Tetragonal Sr3CaRh4Sn4 from first principles

This crystal was built from SrRhSn (P4/nmm; itself a constructed crystal) by replacing 25% of the Sr by Ca in an ordered pattern.

How was it computed?
We optimised the atoms and lattice with plane-wave r2SCAN in our DFT code, keeping the symmetry. For comparison we relaxed it with the hybrid HSE06 (our DFT code), PBEsol (our DFT code) and the machine-learned potential SevenNet-l3i5.

Computing times, on virtual CPUs of a shared Intel Xeon server
Method | k-points | One run
r2SCAN (our DFT code) | 5×5×5 | 4.9 min on 1 CPU
PBEsol (our DFT code) | 5×5×5 | 2.2 min on 1 CPU
MS0 (VASP) | 5×5×5 | not given
r2SCAN+D3(BJ)-ATM (our DFT code) | 5×5×5 | 2.9 min on 1 CPU
HSE06 (our DFT code) | 5×5×5 | 3.3 min on 8 CPUs
HISS (our DFT code) | 5×5×5 | 3.2 min on 8 CPUs
SevenNet-l3i5 | n/a | under 1 s on 1 CPU
One run is the wall time to compute the 12-atom cell from scratch, at fixed geometry with those k-points, plus any analysis of its bands, orbitals and charges, which differs between methods.

HSE06 tends to make a metal's bands too wide and its moments too large, so a GGA is often nearer to measurement. The density of states is a broadened average over interpolated bands, and can be 20% or more from the value at the Fermi level itself.

Where are the atoms?
Tetragonal, I4mm (No. 107), with a = 6.402 Å, c = 14.808 Å
Ca 2a (0, 0, 0.1036)
Sr 2a (0, 0, 0.5909), 4b (0, 1/2, 0.4092)
Rh 8c (0.249, 0.249, 0.2486)
Sn 2a (0, 0, 0.8435), 2a (0, 0, 0.3458), 4b (0, 1/2, 0.1518)

What is known of its stability?
At 0 K, r2SCAN finds no imaginary vibration at the zone centre, though SevenNet-l3i5 finds it unstable, with imaginary vibration in a supercell of 48 atoms (down to 32i cm⁻¹). Its r2SCAN energy of mixing from SrRhSn and CaRhSn in the P4/nmm structure is +3 meV/atom.

What does the calculation predict?
Formation energy (eV/atom): r2SCAN gives −0.690, HSE06 gives −0.741, PBEsol gives −0.644, SevenNet-l3i5 gives −0.678
Volume per atom (Å³): r2SCAN gives 25.29, HSE06 gives 25.18, PBEsol gives 24.48, SevenNet-l3i5 gives 26.98
Bulk modulus (GPa): PBEsol gives 53, SevenNet-l3i5 gives 29
Density of states within 0.4 eV of E_F (states/eV per atom): r2SCAN gives 0.69, HSE06 gives 0.50, PBEsol gives 0.69
Shear modulus (GPa): PBEsol gives 29, SevenNet-l3i5 gives 6
Debye temperature from elasticity (K): PBEsol gives 236, SevenNet-l3i5 gives 111

It has no band gap in r2SCAN. It has none in HSE06 or HISS either.